Relaxed structures from a DFT study of these cases:
- an As dangling bond (backed by one As, one Ga and one In) with added OH near the interface of Al2O3 on As-terminated In0.5Ga0.5As(001)
- an As dangling bond (backed by one As, one Ga and one In) near the interface of Al2O3 on As-terminated In0.5Ga0.5As(001)

They can include metastable forms and reference structures, such as a clean host or a free molecule. Learned potentials proposed many of the starting structures, and made any amorphous part.

A periodic cell (Al58As56Ga24H4In24O82, charge -2), relaxed in r2SCAN:
248
Lattice="11.849 0 0 0 11.7451 0 -0.5169 -0.4714 31.2563" pbc="T T T"
As 0.93 0.755 0.219
As 7.938 2.087 0.23
As 4.131 4.71 0.206
As 8.1 7.731 0.251
As 10.621 4.817 0.389
H 5.235 5.733 0.427
As 0.641 6.487 0.474
As 3.453 9.358 0.639
As 9.578 9.696 0.642
In 11.778 2.752 1.573
In 5.772 8.709 1.564
Ga 2.629 11.47 1.61
Ga 8.5 0.004 1.738
In 5.705 2.935 1.677
Ga 2.595 5.706 1.892
Ga 8.983 5.928 1.853
In 11.671 8.593 1.878
As 4.087 1.3 3.016
As 10.056 1.377 3.115
As 7.362 4.41 3.115
As 4.152 7.18 3.185
As 7.228 10.173 3.21
As 1.392 4.114 3.302
As 1.364 10.125 3.301
As 10.11 7.274 3.512
Ga 8.658 2.821 4.586
Ga 2.818 2.714 4.682
In 5.682 5.703 4.699
Ga 2.772 8.629 4.682
In 11.554 11.604 4.679
In 5.624 11.652 4.654
In 11.688 5.635 4.791
Ga 8.62 8.738 4.77
As 1.389 1.282 6.13
As 7.289 1.353 6.088
As 4.089 10.136 6.15
As 4.138 4.186 6.171
As 9.99 4.215 6.167
As 1.419 7.178 6.179
As 7.25 7.218 6.165
As 10.002 10.164 6.208
Ga 8.629 -0.107 7.615
In 11.639 2.757 7.617
Ga 2.757 5.683 7.614
Ga 8.633 5.737 7.616
In 11.621 8.642 7.642
Ga 2.718 11.567 7.64
In 5.724 2.75 7.671
In 5.673 8.68 7.665
As 4.098 1.277 9.111
As 10.022 1.305 9.074
As 1.372 4.252 9.074
As 7.286 4.279 9.106
As 4.086 7.152 9.081
As 9.994 7.185 9.099
As 1.357 10.116 9.116
As 7.285 10.166 9.093
Ga 8.679 2.795 10.527
In 11.603 -0.149 10.594
Ga 2.731 2.778 10.553
In 5.654 5.712 10.61
In 11.589 5.689 10.565
Ga 2.705 8.587 10.561
Ga 8.631 8.689 10.582
In 5.701 11.581 10.634
As 1.335 1.376 12.02
As 7.318 1.387 12.017
As 10.04 4.176 12.036
As 1.315 7.145 12.031
As 7.244 7.21 12.033
As 4.11 10.018 11.993
As 4.077 4.204 12.073
As 10.014 10.137 12.058
Ga 2.722 -0.201 13.335
Ga 8.629 5.678 13.399
Ga 8.698 -0.036 13.506
Ga 2.627 5.627 13.524
In 5.741 2.794 13.59
In 5.638 8.596 13.635
In 11.588 8.627 13.551
In -0.213 2.797 13.654
As 4.077 1.202 14.808
As 1.352 10.216 14.83
As 9.912 7.089 14.875
As 7.293 10.26 14.864
As 7.311 4.365 15.036
As 3.905 7.084 14.987
As 10.078 1.322 15.149
As 1.321 4.268 15.198
Ga 8.68 8.763 16.236
Ga 2.708 2.478 16.435
Ga 2.552 8.718 16.394
In 5.533 11.494 16.433
Ga 8.701 2.925 16.523
In 5.516 5.657 16.531
In -0.265 5.983 16.6
In -0.161 11.47 16.645
As 6.518 7.925 17.508
H 8.396 0.272 17.719
As 4.568 3.422 17.728
As 2.073 0.528 17.8
As 7.299 1.318 17.775
As 10.451 9.46 17.828
As 0.635 8.032 17.938
As 4.556 9.519 17.866
As 10.031 4.5 18.236
H 3.271 7.184 18.949
Al 3.125 4.687 19.013
O 2.675 6.431 19.036
O 1.487 4.476 19.744
O 9.606 -0.237 19.75
Al -0.082 3.675 19.84
O 6.929 5.898 19.846
O -0.012 1.896 19.947
Al 6.945 7.841 19.903
Al 8.686 5.708 19.97
Al 1.569 1.011 20.134
O 4.643 0.441 20.219
Al 7.453 1.732 20.213
O 6.944 9.622 20.165
O 8.805 7.492 20.404
Al 10.395 1.046 20.502
O 9.129 2.333 20.509
Al 8.35 10.652 20.507
Al 4.451 2.073 20.638
O 3.977 5.026 20.63
Al 5.652 10.864 20.617
O 6.117 2.836 20.682
O 2.671 2.247 20.874
Al 5.547 5.732 20.925
Al 2.174 5.911 20.891
O 7.168 0.155 21
O 5.508 7.513 21.118
O 1.081 -0.197 21.282
O 0.421 6.398 21.546
O 2.698 7.532 21.517
O 11.188 3.821 21.576
O 8.806 4.973 21.609
Al 9.876 8.246 21.665
O -0.291 8.858 21.908
O 9.153 9.874 21.887
Al 9.359 3.32 21.994
Al 4.204 8.326 22.04
O 4.741 10.074 22.004
O 10.493 0.763 22.292
Al 6.181 3.336 22.441
O 2.037 4.775 22.407
Al 1.12 7.812 22.423
Al 0.644 10.359 22.406
O 4.45 2.706 22.502
Al 2.679 3.146 22.472
O 6.319 5.142 22.456
O 7.802 2.562 22.628
Al 0.263 4.979 22.564
Al 7.982 5.904 22.922
O 9.31 7.18 23.001
O 1.917 9.39 23.108
Al 9.748 10.908 23.193
Al 11.437 1.882 23.32
O 1.25 2.488 23.308
Al 4.796 11.011 23.571
O 10.095 2.994 23.667
O 5.89 0.762 23.765
O 4.162 7.757 23.758
O 11.405 10.756 23.838
O 8.469 0.04 24.006
Al 7.472 1.505 24.005
O 3.526 0.543 24.105
O 1.29 7.233 24.123
O 6.159 3.156 24.325
O -0.364 5.152 24.268
O 7.13 7.069 24.265
Al 4.617 1.998 24.383
O 8.362 4.873 24.39
O 6.136 10.015 24.361
Al 8.835 7.734 24.632
Al 2.61 8.552 24.574
O 9.062 9.453 24.554
O 3.251 3.318 24.656
Al 5.442 7.208 24.814
Al 10.001 4.299 24.864
O 3.774 10 24.859
Al 7.717 10.462 24.944
O -0.006 1.456 25.017
Al 6.72 4.651 25.079
Al 1.585 2.469 25.159
O 5.164 5.502 25.283
Al 0.889 5.96 25.335
Al -0.106 -0.233 25.388
Al 3.021 -0.259 25.657
O 7.927 1.68 25.802
Al 3.66 4.625 25.8
O 2.564 5.934 25.976
O 9.597 6.978 25.969
Al 5.316 9.881 25.979
O 1.363 10.777 25.953
O 1.015 3.796 26.195
O 2.451 1.342 26.277
O 4.951 1.983 26.252
O 5.35 8.126 26.341
O 2.258 8.469 26.335
O 9.902 3.475 26.43
O 10.345 0.059 26.48
Al 9.556 1.687 26.575
O 7.106 10.304 26.589
Al 6.57 2.35 26.725
O 6.851 4.111 26.738
O 0.349 6.671 26.91
O 4.408 11.136 26.888
Al 10.658 7.539 27.21
O 11.171 9.247 27.266
Al 1.159 9.58 27.34
Al 3.528 2.052 27.506
O 3.53 3.873 27.464
Al 2.191 7.01 27.466
Al 1.14 3.691 27.949
Al 10.635 10.826 27.973
Al 5.238 7.648 28.067
Al 7.684 10.058 28.248
Al 9.72 3.732 28.268
Al 6.783 4.855 28.33
O 3.865 6.561 28.289
O 6.909 2.048 28.404
O 9.396 1.959 28.354
O 6.614 6.589 28.417
O 8.366 8.502 28.407
O 0.468 11.136 28.389
O 1.845 2.154 28.602
Al 4.755 11.244 28.644
O -0.47 4.134 28.655
O 8.494 4.933 28.742
O 1.719 5.304 28.714
O 1.786 8.461 28.668
O 9.059 11.139 28.706
O 10.362 6.79 28.816
O 4.719 9.185 28.807
O 4.455 1.363 28.899
Al 3.641 4.911 28.977
O 6.55 11.211 29.013
Al 8.454 6.879 29.066
Al 8.019 0.842 29.18
O 5.451 4.123 29.222
O 2.981 11.061 29.198
Al 1.555 0.485 29.335
Al -0.051 5.765 29.302
Al 3.068 9.296 29.59
Al 5.685 2.373 29.677
H 9.478 9.437 30.469

A periodic cell (Al58As56Ga24H4In24O82, charge -1, net moment 1 μB), relaxed in r2SCAN:
248
Lattice="11.849 0 0 0 11.7451 0 -0.5169 -0.4714 31.2563" pbc="T T T"
As 0.926 0.752 0.23
As 7.938 2.085 0.241
As 4.132 4.711 0.214
As 8.108 7.736 0.26
As 10.636 4.832 0.397
H 5.237 5.737 0.42
As 0.655 6.499 0.482
As 3.461 9.365 0.649
As 9.587 9.7 0.645
In 11.791 2.762 1.57
In 5.786 8.719 1.558
Ga 2.64 11.48 1.61
Ga 8.511 0.01 1.741
In 5.712 2.945 1.682
Ga 2.606 5.716 1.899
Ga 8.995 5.938 1.859
In 11.684 8.606 1.879
As 4.098 1.309 3.018
As 10.069 1.388 3.113
As 7.375 4.417 3.116
As 4.168 7.191 3.183
As 7.24 10.178 3.211
As 1.404 4.12 3.304
As 1.379 10.135 3.302
As 10.125 7.286 3.514
Ga 8.674 2.831 4.58
In 5.64 11.663 4.647
Ga 2.834 2.724 4.678
In 5.699 5.717 4.692
Ga 2.79 8.64 4.675
In 11.571 11.618 4.67
In 11.702 5.645 4.784
Ga 8.636 8.75 4.766
As 1.406 1.292 6.128
As 7.306 1.362 6.083
As 4.107 10.149 6.146
As 4.154 4.2 6.165
As 10.005 4.226 6.163
As 1.437 7.188 6.17
As 7.268 7.227 6.163
As 10.021 10.178 6.201
Ga 8.652 -0.093 7.601
In 11.657 2.771 7.603
Ga 2.775 5.697 7.598
Ga 8.651 5.748 7.605
In 11.643 8.656 7.622
Ga 2.739 11.581 7.629
In 5.745 2.766 7.653
In 5.694 8.695 7.651
As 4.121 1.296 9.101
As 10.041 1.321 9.066
As 1.391 4.267 9.063
As 7.305 4.289 9.099
As 4.103 7.168 9.069
As 10.017 7.199 9.086
As 1.379 10.126 9.105
As 7.313 10.178 9.08
Ga 2.753 2.799 10.53
Ga 8.7 2.808 10.513
In 11.607 5.702 10.542
Ga 2.73 8.605 10.542
In 5.737 -0.14 10.604
In 11.627 -0.137 10.568
In 5.668 5.725 10.584
Ga 8.658 8.701 10.558
As 1.358 1.392 11.995
As 7.346 1.399 12.015
As 10.059 4.193 12.025
As 1.331 7.163 12.015
As 7.267 7.22 12.005
As 4.15 10.04 11.965
As 10.042 10.151 12.044
As 4.096 4.223 12.061
Ga 2.773 -0.166 13.282
Ga 8.634 5.687 13.373
Ga 8.734 -0.03 13.488
Ga 2.638 5.648 13.491
In 11.611 8.64 13.53
In -0.196 2.803 13.622
In 5.765 2.817 13.565
In 5.688 8.628 13.592
As 4.107 1.225 14.788
As 1.386 10.266 14.776
As 3.956 7.097 14.936
As 9.919 7.099 14.852
As 7.336 10.279 14.869
As 7.331 4.38 15.026
As 10.093 1.344 15.149
As 1.349 4.26 15.171
Ga 8.645 8.719 16.244
Ga 2.756 8.851 16.258
In 5.584 -0.202 16.409
Ga 2.755 2.501 16.42
Ga 8.694 2.929 16.52
In 5.531 5.674 16.506
In 11.501 5.837 16.541
In -0.05 -0.16 16.607
As 6.527 7.933 17.518
As 0.628 8.06 17.521
As 4.57 3.489 17.721
As 10.58 9.489 17.705
H 8.407 0.301 17.757
As 2.145 0.557 17.827
As 7.306 1.342 17.805
As 4.596 9.563 17.839
As 10.013 4.467 18.264
Al 3.084 4.73 18.992
O 2.547 6.46 19.045
H 3.126 7.226 18.959
O 1.474 4.446 19.747
O 9.626 11.435 19.75
O 6.918 5.916 19.848
O -0.024 1.862 19.946
Al -0.085 3.641 19.856
Al 6.933 7.85 19.924
Al 8.673 5.716 19.983
O 4.645 0.433 20.236
Al 1.565 0.999 20.161
O 6.929 9.633 20.175
Al 7.436 1.748 20.257
O 8.807 7.504 20.397
Al 10.39 0.998 20.509
O 9.133 2.3 20.509
Al 8.342 10.649 20.539
O 3.948 5.073 20.6
Al 4.431 2.052 20.696
O 6.084 2.841 20.688
Al 5.659 10.875 20.673
O 2.656 2.228 20.916
Al 5.528 5.742 20.923
Al 2.159 5.899 20.913
O 7.174 0.16 21.025
O 5.494 7.524 21.122
O 1.07 -0.229 21.28
O 2.683 7.528 21.527
O 11.172 3.813 21.573
O 8.788 4.963 21.609
O 0.409 6.386 21.553
Al 9.863 8.235 21.69
O -0.304 8.845 21.917
O 9.133 9.856 21.909
Al 9.353 3.307 21.991
O 4.731 10.069 22.026
Al 4.187 8.321 22.06
O 10.483 0.732 22.3
O 2.022 4.758 22.414
O 6.299 5.143 22.447
Al 1.107 7.8 22.443
Al 0.629 10.347 22.426
O 4.439 2.703 22.516
Al 2.661 3.13 22.526
Al 6.165 3.342 22.452
O 7.781 2.546 22.606
Al 0.247 4.964 22.573
Al 7.962 5.891 22.936
O 9.289 7.166 23.01
O 1.902 9.376 23.125
Al 9.729 10.872 23.232
Al 11.407 1.851 23.344
O 1.215 2.471 23.327
Al 4.781 10.999 23.599
O 10.072 2.977 23.666
O 5.876 0.755 23.765
O 4.149 7.744 23.77
O 11.395 10.742 23.858
O 8.453 0.033 24.016
Al 7.459 1.501 24.008
O 3.514 0.532 24.117
O 1.274 7.213 24.134
O 6.155 3.147 24.325
O -0.382 5.134 24.272
O 7.114 7.057 24.272
Al 4.608 1.984 24.4
O 8.345 4.855 24.394
O 6.124 10.011 24.381
O 3.228 3.306 24.647
Al 8.816 7.726 24.645
Al 2.594 8.536 24.594
O 9.045 9.448 24.559
Al 5.427 7.191 24.828
Al 9.985 4.281 24.871
O 3.76 9.986 24.874
O -0.036 1.441 25.043
Al 7.702 10.461 24.969
Al 6.71 4.635 25.102
Al 1.556 2.455 25.177
O 5.152 5.482 25.288
Al 0.874 5.937 25.349
Al -0.122 -0.252 25.416
Al 3.007 -0.271 25.673
O 7.91 1.67 25.808
Al 3.643 4.61 25.807
O 2.553 5.923 25.982
O 9.583 6.969 25.975
Al 5.303 9.867 26
O 1.352 10.765 25.97
O 0.999 3.795 26.2
O 2.438 1.335 26.283
O 4.938 1.982 26.257
O 9.887 3.459 26.435
O 5.339 8.11 26.352
O 2.242 8.455 26.35
O 10.318 0.035 26.493
Al 9.541 1.671 26.587
O 7.093 10.291 26.609
Al 6.558 2.334 26.743
O 6.842 4.095 26.755
O 0.334 6.656 26.918
O 4.4 11.133 26.896
Al 10.644 7.525 27.22
O 11.157 9.234 27.275
Al 1.145 9.567 27.358
Al 3.51 2.042 27.52
O 3.513 3.861 27.469
Al 2.176 6.994 27.48
Al 1.127 3.684 27.958
Al 10.616 10.808 27.991
Al 5.227 7.634 28.079
Al 9.707 3.72 28.276
Al 6.772 4.843 28.346
O 3.853 6.547 28.296
Al 7.668 10.045 28.271
O 9.382 1.947 28.363
O 6.895 2.03 28.418
O 6.603 6.577 28.431
O 8.356 8.49 28.415
O 0.449 11.124 28.4
O 1.831 2.143 28.605
O 11.367 4.123 28.661
O 1.707 5.295 28.721
O 1.771 8.447 28.682
O 9.043 11.126 28.726
Al 4.741 11.233 28.656
O 8.483 4.92 28.755
O 10.35 6.778 28.826
O 4.706 9.175 28.809
O 4.441 1.352 28.909
Al 3.63 4.899 28.985
O 6.535 11.198 29.032
Al 8.445 6.869 29.079
Al 8.007 0.829 29.197
O 5.436 4.107 29.227
O 2.963 11.048 29.197
Al 1.54 0.474 29.343
Al -0.066 5.753 29.316
Al 3.056 9.284 29.597
Al 5.67 2.36 29.691
H 9.488 9.433 30.471

A periodic cell (Al58As56Ga24H4In24O82), relaxed in r2SCAN:
248
Lattice="11.849 0 0 0 11.7451 0 -0.5169 -0.4714 31.2563" pbc="T T T"
As 0.948 0.735 0.235
As 7.951 2.081 0.244
As 4.136 4.689 0.197
As 8.125 7.723 0.261
As 10.643 4.798 0.39
H 5.242 5.71 0.409
As 0.66 6.47 0.486
As 3.484 9.343 0.636
As 9.608 9.685 0.646
In 11.803 2.737 1.578
In 5.803 8.699 1.562
Ga 2.659 11.449 1.613
Ga 8.528 -0.012 1.747
In 5.725 2.917 1.687
Ga 2.62 5.684 1.899
Ga 9.011 5.908 1.857
In 11.696 8.577 1.887
As 4.118 1.275 3.024
As 10.09 1.356 3.122
As 7.392 4.388 3.121
As 4.189 7.158 3.18
As 7.268 10.145 3.219
As 1.425 4.087 3.309
As 1.401 10.1 3.307
As 10.143 7.249 3.518
Ga 8.693 2.795 4.587
Ga 2.856 2.687 4.685
In 5.716 5.684 4.699
Ga 2.815 8.601 4.678
In 5.666 11.628 4.652
In 11.591 11.577 4.677
In 11.725 5.609 4.789
Ga 8.661 8.71 4.778
As 1.435 1.245 6.136
As 7.337 1.317 6.095
As 4.183 4.156 6.177
As 10.034 4.183 6.17
As 1.472 7.139 6.179
As 7.297 7.18 6.175
As 4.14 10.103 6.15
As 10.053 10.131 6.219
In 11.684 2.722 7.606
Ga 2.807 5.646 7.615
Ga 8.682 5.697 7.615
In 11.682 8.601 7.631
Ga 2.773 11.529 7.633
Ga 8.681 11.606 7.616
In 5.776 2.719 7.664
In 5.727 8.651 7.658
As 4.162 1.234 9.113
As 10.076 1.272 9.083
As 1.423 4.203 9.08
As 7.347 4.23 9.117
As 4.15 7.113 9.084
As 10.061 7.138 9.099
As 1.431 10.061 9.116
As 7.348 10.124 9.101
Ga 2.789 2.728 10.535
Ga 8.736 2.751 10.541
In 11.634 5.626 10.562
In 5.719 5.672 10.597
Ga 2.789 8.547 10.559
Ga 8.707 8.641 10.562
In 5.769 11.544 10.628
In 11.666 11.54 10.556
As 1.403 1.297 12
As 7.389 1.331 12.046
As 1.382 7.088 12.016
As 7.337 7.153 12.024
As 4.208 9.966 12.019
As 10.096 4.123 12.077
As 4.136 4.158 12.058
As 10.087 10.094 12.052
Ga 2.809 11.502 13.313
Ga 8.682 5.633 13.428
Ga 8.783 -0.098 13.512
Ga 2.687 5.578 13.486
In -0.179 8.577 13.501
In -0.155 2.677 13.625
In 5.804 2.769 13.566
In 5.798 8.563 13.625
As 4.156 1.161 14.795
As 1.428 10.162 14.825
As 4.054 6.997 14.924
As 10.006 7.064 14.899
As 7.47 10.184 14.941
As 1.414 4.132 15.147
As 7.328 4.34 15.067
As 10.149 1.234 15.2
Ga 2.909 8.767 16.201
Ga 2.799 2.405 16.432
Ga 8.814 8.661 16.392
In 5.652 11.469 16.374
Ga 8.691 2.843 16.482
In 11.515 5.615 16.478
In 5.534 5.617 16.621
In -0.05 11.392 16.683
As 0.858 7.776 17.468
As 6.574 7.908 17.521
H 8.416 0.265 17.781
As 2.149 0.482 17.837
As 7.307 1.3 17.799
As 4.54 3.421 17.798
As 4.641 9.531 17.834
As 10.773 9.283 18.008
As 9.918 4.458 18.242
O 1.675 7.287 19.156
Al 2.955 3.992 19.425
H 2.192 8.068 19.397
O 1.319 4.63 19.65
O 9.632 -0.28 19.73
Al -0.213 3.716 19.836
O 6.841 5.928 19.829
O -0.015 1.938 19.949
Al 6.9 7.875 19.923
Al 8.593 5.73 19.964
Al 1.573 1.064 20.105
Al 7.462 1.758 20.225
O 6.923 9.656 20.172
O 4.565 0.396 20.308
O 3.758 5.288 20.415
O 8.756 7.504 20.398
Al 10.398 1.03 20.497
O 9.14 2.325 20.516
Al 8.343 10.671 20.524
O 2.723 2.529 20.627
Al 4.495 2.027 20.699
O 6.107 2.834 20.686
Al 1.979 6.066 20.737
Al 5.656 10.877 20.689
Al 5.408 5.802 20.852
O 7.166 0.184 21.005
O 5.437 7.568 21.096
O 1.175 -0.09 21.334
O 2.624 7.608 21.484
O 11.123 3.894 21.559
O 8.713 4.976 21.585
O 0.297 6.489 21.564
Al 9.873 8.249 21.652
O -0.305 8.95 21.889
O 9.124 9.868 21.887
Al 9.329 3.347 21.997
O 4.73 10.081 22.039
Al 4.144 8.358 22.055
O 10.517 0.742 22.271
O 1.972 4.865 22.312
Al 6.164 3.38 22.437
O 6.203 5.18 22.379
Al 1.069 7.882 22.449
Al 0.65 10.442 22.421
O 4.395 2.731 22.45
O 7.778 2.582 22.618
Al 0.203 5.044 22.557
Al 2.694 3.32 22.653
Al 7.906 5.934 22.9
O 9.286 7.181 22.979
O 1.904 9.437 23.118
Al 9.73 10.848 23.235
Al 11.425 1.885 23.303
O 1.233 2.535 23.266
Al 4.777 11.025 23.596
O 5.87 0.795 23.722
O 10.082 3.003 23.651
O 4.115 7.765 23.755
O 11.397 10.766 23.857
O 8.462 0.046 24.001
Al 7.463 1.506 23.989
O 3.518 0.565 24.11
O 1.242 7.281 24.123
O 7.094 7.098 24.219
O 6.103 3.198 24.286
O -0.399 5.176 24.265
Al 4.615 2.003 24.398
O 8.311 4.883 24.36
O 6.125 10.058 24.381
O 9.048 9.464 24.534
O 3.219 3.381 24.574
Al 8.814 7.738 24.614
Al 2.582 8.585 24.594
Al 5.411 7.224 24.804
Al 9.963 4.313 24.858
O 3.762 10.017 24.87
O 0.007 1.453 24.98
Al 7.71 10.48 24.968
Al 6.689 4.651 25.1
Al 1.542 2.474 25.159
O 5.141 5.519 25.283
Al 0.841 6.012 25.334
Al -0.116 -0.221 25.408
Al 3.011 -0.239 25.671
O 7.882 1.691 25.79
Al 3.628 4.657 25.802
O 2.521 5.954 25.953
O 9.573 6.994 25.956
Al 5.308 9.896 26.002
O 1.359 10.799 25.968
O 4.927 2.027 26.236
O 0.993 3.796 26.188
O 2.45 1.38 26.254
O 5.338 8.135 26.329
O 2.235 8.484 26.346
O 9.865 3.483 26.418
O 10.328 0.091 26.48
Al 9.508 1.701 26.587
O 7.105 10.302 26.605
O 6.834 4.11 26.746
Al 6.544 2.351 26.755
O 0.313 6.703 26.904
O 4.41 11.173 26.884
Al 10.616 7.562 27.221
O 11.146 9.271 27.261
O 3.502 3.89 27.446
Al 1.138 9.595 27.358
Al 3.497 2.072 27.522
Al 2.157 7.019 27.476
Al 1.117 3.703 27.945
Al 10.616 10.848 27.981
Al 5.218 7.653 28.058
Al 9.698 3.742 28.276
Al 6.764 4.87 28.337
O 3.844 6.565 28.269
Al 7.676 10.055 28.27
O 6.882 2.044 28.423
O 9.364 1.973 28.356
O 6.596 6.604 28.417
O 8.376 8.501 28.399
O 0.45 11.155 28.389
O 1.832 2.162 28.592
O 11.36 4.141 28.645
O 8.474 4.942 28.746
O 1.696 5.321 28.7
O 1.763 8.47 28.676
O 9.042 11.15 28.712
Al 4.741 11.255 28.651
O 10.347 6.793 28.823
O 4.702 9.196 28.781
O 4.438 1.376 28.897
Al 3.623 4.922 28.975
O 6.535 11.209 29.023
Al 8.444 6.885 29.085
Al 7.994 0.84 29.203
O 5.427 4.129 29.207
O 2.966 11.064 29.188
Al 1.544 0.491 29.347
Al -0.075 5.765 29.322
Al 3.059 9.299 29.589
Al 5.658 2.386 29.702
H 9.515 9.419 30.473

A periodic cell (Al58As56Ga24H4In24O82, charge -1, net moment 1 μB), relaxed in r2SCAN:
248
Lattice="11.849 0 0 0 11.7451 0 -0.5169 -0.4714 31.2563" pbc="T T T"
As 4.033 4.713 0.11
As 0.993 0.677 0.263
As 8.184 7.65 0.285
As 8.456 1.801 0.403
As 10.648 4.701 0.4
H 5.242 5.592 0.379
As 0.643 6.398 0.484
As 3.561 9.342 0.615
As 9.718 9.563 0.663
In 6.017 2.687 1.31
In 5.878 8.664 1.543
In 11.8 2.647 1.608
Ga 2.763 11.449 1.623
Ga 8.758 11.582 1.822
Ga 2.638 5.667 1.866
Ga 9.045 5.809 1.885
In 11.786 8.503 1.903
As 4.284 1.292 2.923
As 7.413 4.238 3.03
As 4.248 7.116 3.153
As 7.355 10.074 3.237
As 10.227 1.25 3.266
As 1.479 4.04 3.283
As 1.492 10.052 3.3
As 10.201 7.179 3.518
Ga 2.974 2.654 4.606
Ga 8.751 2.736 4.575
In 5.792 5.592 4.611
In 5.732 11.6 4.598
Ga 2.897 8.557 4.666
In -0.06 5.548 4.782
Ga 8.721 8.637 4.781
In 11.737 11.494 4.767
As 1.572 1.224 6.137
As 7.39 1.263 6.092
As 7.345 7.095 6.147
As 4.22 10.075 6.133
As 4.252 4.123 6.151
As 10.085 4.136 6.168
As 1.533 7.096 6.166
As 10.115 10.059 6.236
In -0.094 2.672 7.571
In 5.83 2.678 7.641
Ga 2.867 5.604 7.591
Ga 8.738 5.651 7.605
In -0.105 8.54 7.635
In 5.791 8.593 7.618
Ga 2.867 11.496 7.632
Ga 8.739 11.556 7.603
As 4.228 1.208 9.126
As 10.134 1.236 9.068
As 1.475 4.164 9.065
As 7.394 4.189 9.111
As 4.201 7.081 9.07
As 10.107 7.093 9.105
As 1.491 10.028 9.105
As 7.395 10.073 9.087
Ga 2.834 2.698 10.527
Ga 8.786 2.715 10.524
Ga 2.838 8.515 10.546
In -0.133 11.502 10.538
In -0.165 5.58 10.55
In 5.763 5.636 10.58
Ga 8.753 8.607 10.553
In 5.827 11.502 10.618
As 1.437 1.272 11.994
As 7.433 1.301 12.04
As 1.421 7.059 12.007
As 7.372 7.124 12.016
As 4.246 9.942 12.015
As 10.125 10.072 12.046
As 4.171 4.137 12.054
As 10.132 4.093 12.074
Ga 2.842 11.481 13.304
Ga 8.713 5.608 13.419
Ga 8.821 -0.12 13.507
Ga 2.717 5.553 13.481
In -0.145 8.55 13.484
In -0.126 2.649 13.62
In 5.837 2.741 13.551
In 5.83 8.536 13.614
As 4.177 1.147 14.793
As 1.45 10.147 14.814
As 4.078 6.981 14.92
As 10.03 7.048 14.889
As 7.495 10.167 14.934
As 1.433 4.113 15.148
As 7.345 4.325 15.061
As 10.168 1.224 15.205
Ga 2.926 8.752 16.187
Ga 2.813 2.386 16.433
Ga 8.834 8.645 16.383
In 5.676 11.453 16.362
Ga 8.7 2.837 16.483
In 11.525 5.598 16.476
In 5.551 5.604 16.621
In -0.033 11.378 16.671
As 0.865 7.768 17.453
As 6.587 7.903 17.52
H 8.416 0.27 17.798
As 2.149 0.474 17.847
As 7.304 1.301 17.799
As 4.533 3.423 17.812
As 4.649 9.524 17.822
As 10.785 9.273 17.998
As 9.898 4.48 18.248
O 1.679 7.292 19.145
Al 2.934 4.01 19.422
H 2.194 8.075 19.386
O 1.298 4.648 19.643
O 9.617 -0.266 19.736
Al -0.236 3.737 19.836
O 6.824 5.95 19.838
O -0.041 1.957 19.939
Al 6.88 7.897 19.925
Al 8.576 5.756 19.981
Al 1.546 1.083 20.104
Al 7.436 1.776 20.224
O 6.901 9.679 20.174
O 4.55 0.421 20.31
O 3.736 5.31 20.41
O 8.734 7.533 20.407
Al 10.372 1.053 20.499
O 9.11 2.347 20.52
Al 8.322 10.695 20.529
O 2.696 2.546 20.615
Al 4.472 2.055 20.693
O 6.09 2.855 20.686
Al 1.958 6.09 20.731
Al 5.637 10.901 20.699
Al 5.385 5.825 20.854
O 7.145 0.206 21.009
O 5.411 7.593 21.091
O 1.134 -0.063 21.338
O 0.273 6.516 21.542
O 2.601 7.638 21.473
O 11.096 3.913 21.557
O 8.688 5.004 21.604
Al 9.838 8.282 21.668
O -0.339 8.976 21.885
O 9.091 9.904 21.904
Al 9.293 3.366 22.005
O 4.704 10.107 22.04
Al 4.12 8.382 22.054
O 10.483 0.778 22.274
O 1.945 4.897 22.303
O 4.368 2.769 22.437
Al 6.136 3.403 22.439
O 6.171 5.203 22.379
Al 1.041 7.91 22.433
Al 0.604 10.47 22.428
Al 0.171 5.077 22.545
O 7.747 2.605 22.637
Al 2.674 3.357 22.656
Al 7.868 5.961 22.921
O 9.254 7.214 22.991
O 1.866 9.465 23.111
Al 11.394 1.924 23.296
O 1.203 2.579 23.253
Al 9.678 10.894 23.257
Al 4.741 11.058 23.601
O 5.829 0.827 23.737
O 10.048 3.034 23.653
O 4.084 7.784 23.75
O 11.352 10.796 23.862
O 8.427 0.113 24.036
Al 7.402 1.565 24.041
O 3.483 0.603 24.108
O 1.214 7.298 24.097
O 11.399 5.215 24.242
O 7.055 7.148 24.194
O 6.076 3.212 24.286
Al 4.584 2.034 24.431
O 8.266 4.911 24.383
O 6.09 10.103 24.385
O 8.996 9.519 24.536
O 3.195 3.421 24.57
Al 8.761 7.792 24.614
Al 2.544 8.607 24.587
Al 5.38 7.238 24.798
Al 9.929 4.339 24.861
O 3.72 10.047 24.859
O -0.015 1.486 24.962
Al 7.664 10.537 24.991
Al 1.502 2.52 25.142
Al 6.663 4.631 25.146
O 5.13 5.533 25.3
Al 0.81 6.026 25.312
Al -0.156 -0.178 25.41
Al 2.969 -0.203 25.665
Al 3.591 4.698 25.807
O 7.783 1.694 25.874
O 2.495 6.006 25.923
O 9.497 7.05 25.967
Al 5.265 9.925 26.001
O 1.319 10.848 25.968
O 0.941 3.866 26.142
O 2.41 1.429 26.23
O 4.889 2.098 26.273
O 5.302 8.163 26.308
O 2.183 8.533 26.332
O 9.815 3.502 26.414
O 10.287 0.141 26.474
Al 9.435 1.728 26.613
O 7.05 10.325 26.618
O 6.814 4.107 26.79
O 0.265 6.755 26.844
Al 6.485 2.356 26.913
O 4.374 11.224 26.861
Al 10.583 7.599 27.203
O 11.101 9.314 27.245
O 3.381 3.943 27.448
Al 1.093 9.645 27.357
Al 3.412 2.127 27.52
Al 2.099 7.065 27.457
Al 1.085 3.772 27.91
Al 5.184 7.695 28.039
Al 10.562 10.882 27.975
O 3.791 6.635 28.227
Al 9.653 3.778 28.29
Al 7.618 10.106 28.29
O 9.285 2.021 28.363
Al 6.722 4.918 28.358
O 6.562 6.652 28.406
O 8.316 8.555 28.443
O 0.394 11.198 28.381
O 6.799 2.138 28.625
O 1.747 2.201 28.564
O 11.321 4.187 28.617
O 1.622 5.42 28.649
Al 4.689 11.312 28.634
O 1.717 8.517 28.667
O 4.673 9.248 28.738
O 8.991 11.191 28.689
O 8.438 4.99 28.756
O 10.321 6.839 28.809
O 4.352 1.423 28.866
Al 3.55 5.021 28.979
O 6.477 11.278 29.025
Al 8.412 6.928 29.093
O 5.319 4.236 29.15
O 2.917 11.092 29.157
Al 1.495 0.524 29.346
Al 7.959 0.873 29.288
Al -0.121 5.8 29.331
Al 3.034 9.329 29.57
Al 5.427 2.521 29.781
H 9.57 9.374 30.488
